Relaxed structures: Pbcn FeAl3Si2(001) on Fm-3m KCl(100)

1 cell of FeAl3Si2(001) on 2 of KCl(100), with [010] along [001]; the film is strained by +3.8% and +3.8% in the plane and −1.2% along its normal. The learned potential PET-MAD placed the film on the substrate, for up to three pairs of terminations. DFT then relaxed up to 6 Å on each side of the interface, with the rest of the substrate held and the rest of the film rigid, and the same atoms of each slab alone.

The interface (18 Al, 12 Cl, 6 Fe, 12 K and 12 Si atoms), relaxed in r2SCAN+rVV10:
60
Lattice="4.4126 4.4126 0 -4.4126 4.4126 0 0 0 44.8" pbc="T T F"
Cl -0.002 0.002 7.246
Cl -0.002 4.414 7.246
K -2.207 2.208 7.272
K 2.205 2.208 7.272
Cl -2.204 2.209 10.365
Cl 2.209 2.209 10.365
K -4.405 4.418 10.364
K 0.007 4.418 10.364
Cl 0 0 13.489
K -2.206 2.206 13.489
K 2.206 2.206 13.489
Cl 0 4.413 13.489
K 0 0 16.609
Cl -2.206 2.206 16.609
Cl 2.206 2.206 16.609
K 0 4.413 16.609
Cl 4.391 4.429 19.714
K -2.19 6.602 19.677
K 2.185 6.637 19.672
Cl 0.018 4.393 19.777
Cl -2.24 2.25 22.728
Cl -2.192 6.494 22.741
K -0.06 0.091 22.861
K 0.064 4.337 23.049
Al -1.564 6.793 25.124
Al 1.46 6.894 25.134
Al 3.083 4.631 26.22
Si -3.058 4.553 26.373
Al 0.007 2.996 26.467
Si -0.003 5.529 26.663
Fe -2.217 6.466 27.401
Fe 2.154 6.518 27.397
Si -0.073 1.274 28.336
Si 1.493 4.248 28.288
Al -0.067 7.519 28.327
Al -1.448 4.246 28.441
Al -2.267 6.456 29.721
Al 2.042 6.464 29.717
Al -0.149 1.05 30.98
Al 1.104 4.223 30.986
Si -1.579 4.213 31.154
Si -0.152 7.193 31.155
Fe -2.371 6.41 32.032
Fe 2.04 6.41 32.031
Si -0.15 2.775 32.91
Si 2.835 4.215 32.911
Al -3.309 4.227 33.078
Al -0.151 5.462 33.079
Al -2.337 6.44 34.347
Al 2.066 6.444 34.344
Al -0.123 3.041 35.583
Al 3.085 4.251 35.584
Si -3.042 4.272 35.753
Si -0.102 5.737 35.753
Fe -2.283 6.539 36.639
Fe 2.167 6.498 36.636
Si -0.038 1.231 37.377
Si 1.274 4.334 37.375
Al -1.343 4.329 37.633
Al -0.039 7.439 37.627

The strained slab of Pbcn FeAl3Si2(001) alone (18 Al, 6 Fe and 12 Si atoms), relaxed in r2SCAN+rVV10:
36
Lattice="4.4126 4.4126 0 -4.4126 4.4126 0 0 0 25.6" pbc="T T F"
Al -1.626 6.404 6.5
Al 1.267 6.83 6.527
Al 3.078 4.425 7.707
Si -3.083 4.53 7.838
Al 0 2.993 7.868
Si -0.014 5.517 8.266
Fe 2.157 6.48 8.83
Fe -2.228 6.479 8.916
Si -0.063 1.282 9.76
Si 1.497 4.216 9.77
Al -1.484 4.204 9.906
Al -0.064 7.517 9.895
Al -2.275 6.416 11.2
Al 2.079 6.407 11.169
Al -0.144 1.02 12.439
Al 1.109 4.193 12.446
Si -1.573 4.183 12.613
Si -0.147 7.163 12.615
Fe -2.366 6.38 13.492
Fe 2.045 6.38 13.491
Si -0.145 2.745 14.37
Si 2.84 4.185 14.371
Al -3.304 4.197 14.538
Al -0.146 5.432 14.539
Al -2.332 6.41 15.807
Al 2.071 6.414 15.804
Al -0.118 3.011 17.043
Al 3.091 4.221 17.044
Si -3.036 4.242 17.213
Si -0.096 5.707 17.213
Fe -2.277 6.509 18.099
Fe 2.172 6.468 18.096
Si -0.033 1.201 18.836
Si 1.279 4.304 18.835
Al -1.338 4.299 19.092
Al -0.034 7.409 19.087

The interface (18 Al, 12 Cl, 6 Fe, 12 K and 12 Si atoms), relaxed in r2SCAN+rVV10:
60
Lattice="4.4126 4.4126 0 -4.4126 4.4126 0 0 0 44.8" pbc="T T F"
Cl -0.002 0.002 6.607
K -2.207 2.208 6.633
K 2.205 2.208 6.633
Cl -0.002 4.414 6.607
Cl -2.204 2.209 9.726
Cl 2.209 2.209 9.726
K -4.405 4.418 9.725
K 0.007 4.418 9.725
Cl 0 0 12.85
K -2.206 2.206 12.85
K 2.206 2.206 12.85
Cl 0 4.413 12.85
K 0 0 15.97
Cl -2.206 2.206 15.97
Cl 2.206 2.206 15.97
K 0 4.413 15.97
Cl -0.011 0.053 19.118
K -2.228 2.246 19.053
K 2.22 2.231 19.056
Cl 0.005 4.426 19.096
Cl -2.133 6.659 22.033
K -0.01 0.15 22.323
Cl -2.25 2.374 22.259
K 0.055 4.433 22.267
Al 2.114 6.29 24.566
Si 0.983 4.421 25.556
Al -1.6 4.833 25.775
Al -0.434 7.803 25.789
Si -0.25 1.75 25.943
Fe 1.81 2.546 26.71
Fe -2.612 2.655 26.728
Si -3.388 4.767 27.598
Al 2.554 4.806 27.637
Si -0.375 6.141 27.671
Al -0.415 3.547 27.803
Al 1.785 2.57 29.015
Al 1.762 6.948 29.039
Al -3.648 4.749 30.297
Al -0.489 5.989 30.291
Si -0.492 3.306 30.467
Si 2.494 4.739 30.465
Fe 1.7 2.523 31.342
Fe 1.702 6.936 31.344
Si -1.917 4.741 32.223
Si -0.49 7.714 32.221
Al -0.491 1.576 32.391
Al 0.764 4.753 32.39
Al 1.718 6.984 33.636
Al 1.744 2.572 33.675
Al -1.661 4.764 34.907
Al -0.418 7.968 34.953
Si -0.442 1.86 35.071
Si 1.034 4.836 35.096
Fe -2.577 2.623 35.909
Fe 1.824 2.63 35.982
Si -3.459 4.964 36.756
Si -0.472 6.172 36.793
Al -0.342 3.541 36.991
Al 2.715 4.828 37
Al 1.438 7.264 38.234

The strained slab of Pbcn FeAl3Si2(001) alone (18 Al, 6 Fe and 12 Si atoms), relaxed in r2SCAN+rVV10:
36
Lattice="4.4126 4.4126 0 -4.4126 4.4126 0 0 0 26.88" pbc="T T F"
Al 2.072 6.514 6.491
Al -1.694 4.843 7.805
Al -0.423 7.884 7.816
Si -0.257 1.68 8.009
Si 0.92 4.709 7.97
Fe 1.807 2.586 8.811
Fe 1.788 7.015 8.83
Si -3.369 4.749 9.728
Si -0.393 6.201 9.71
Al 2.705 4.776 9.839
Al -0.448 3.474 9.866
Al 1.763 2.537 11.12
Al 1.757 6.908 11.134
Al -3.638 4.709 12.393
Al -0.478 5.949 12.387
Si -0.482 3.267 12.562
Si 2.505 4.699 12.56
Fe 1.711 2.484 13.438
Fe 1.712 6.896 13.439
Si -1.907 4.702 14.319
Si -0.479 7.674 14.317
Al -0.481 1.536 14.486
Al 0.775 4.713 14.486
Al 1.728 6.944 15.732
Al 1.754 2.532 15.77
Al -1.65 4.724 17.002
Al -0.407 7.928 17.049
Si -0.431 1.82 17.166
Si 1.044 4.796 17.191
Fe -2.567 2.584 18.005
Fe 1.835 2.591 18.078
Si -3.448 4.924 18.852
Si -0.462 6.133 18.889
Al -0.332 3.501 19.087
Al 2.726 4.788 19.096
Al 1.449 7.224 20.329

The interface (18 Al, 12 Cl, 6 Fe, 12 K and 12 Si atoms), relaxed in r2SCAN+rVV10:
60
Lattice="4.4126 4.4126 0 -4.4126 4.4126 0 0 0 44.8" pbc="T T F"
Cl -0.002 0.002 6.976
K -2.207 2.208 7.002
K 2.205 2.208 7.002
Cl -0.002 4.414 6.976
Cl -2.204 2.209 10.095
Cl 2.209 2.209 10.095
K -4.405 4.418 10.094
K 0.007 4.418 10.094
Cl 0 0 13.219
K -2.206 2.206 13.219
K 2.206 2.206 13.219
Cl 0 4.413 13.219
K 0 0 16.339
Cl -2.206 2.206 16.339
Cl 2.206 2.206 16.339
K 0 4.413 16.339
K 2.153 2.246 19.406
Cl -0.057 4.451 19.447
K 2.248 6.56 19.417
Cl 0.044 8.766 19.449
Cl 1.991 2.353 22.471
K -0.147 4.572 22.548
Cl 2.358 6.386 22.509
K -4.242 4.267 22.554
Al 1.521 2.81 25.235
Al 2.766 5.976 25.217
Si -1.59 4.175 25.619
Si -0.282 7.279 25.621
Fe 0.597 0.629 26.312
Fe 0.584 5.055 26.311
Si -0.156 2.794 27.186
Si 2.752 4.309 27.183
Al -1.69 6.002 27.374
Al 1.549 7.176 27.37
Al 0.51 0.553 28.599
Al 0.512 4.964 28.598
Al -0.436 2.752 29.85
Al 2.71 4.014 29.843
Si -1.702 5.731 30.034
Si 1.284 7.164 30.032
Fe 0.492 0.536 30.911
Fe 0.491 4.949 30.91
Si 1.285 2.754 31.79
Si 2.713 5.726 31.789
Al -1.701 4.001 31.958
Al -0.446 7.178 31.957
Al 0.515 0.586 33.223
Al 0.536 4.972 33.222
Al 1.566 2.791 34.479
Al 2.743 6.029 34.478
Si -1.64 4.317 34.663
Si -0.134 7.23 34.66
Fe 0.615 0.667 35.529
Fe 0.624 5.07 35.529
Si -0.246 2.911 36.321
Si 2.875 4.208 36.307
Al -2.889 2.899 36.636
Al -1.553 5.976 36.631
Al 0.286 0.918 37.918
Al 0.905 4.726 37.914

The strained slab of Pbcn FeAl3Si2(001) alone (18 Al, 6 Fe and 12 Si atoms), relaxed in r2SCAN+rVV10:
36
Lattice="4.4126 4.4126 0 -4.4126 4.4126 0 0 0 25.92" pbc="T T F"
Al 1.472 2.868 6.629
Al 2.828 5.927 6.629
Si -1.576 4.166 6.901
Si -0.288 7.29 6.901
Fe 0.605 0.606 7.665
Fe 0.565 5.058 7.664
Si -0.18 2.794 8.548
Si 2.753 4.273 8.546
Al -1.675 5.973 8.686
Al 1.52 7.191 8.685
Al 0.524 0.552 9.944
Al 0.511 4.977 9.943
Al -0.443 2.746 11.194
Al 2.705 4.004 11.188
Si -1.71 5.721 11.377
Si 1.276 7.153 11.376
Fe 0.483 0.525 12.254
Fe 0.482 4.938 12.253
Si 1.277 2.743 13.134
Si 2.705 5.715 13.132
Al -1.709 3.99 13.301
Al -0.454 7.167 13.3
Al 0.507 0.576 14.566
Al 0.528 4.961 14.565
Al 1.558 2.78 15.823
Al 2.735 6.018 15.821
Si -1.648 4.306 16.006
Si -0.142 7.219 16.003
Fe 0.607 0.656 16.872
Fe 0.615 5.059 16.872
Si 2.867 4.197 17.65
Si -0.254 2.901 17.664
Al -1.561 5.966 17.974
Al 1.515 7.301 17.98
Al 0.278 0.907 19.261
Al 0.897 4.715 19.257
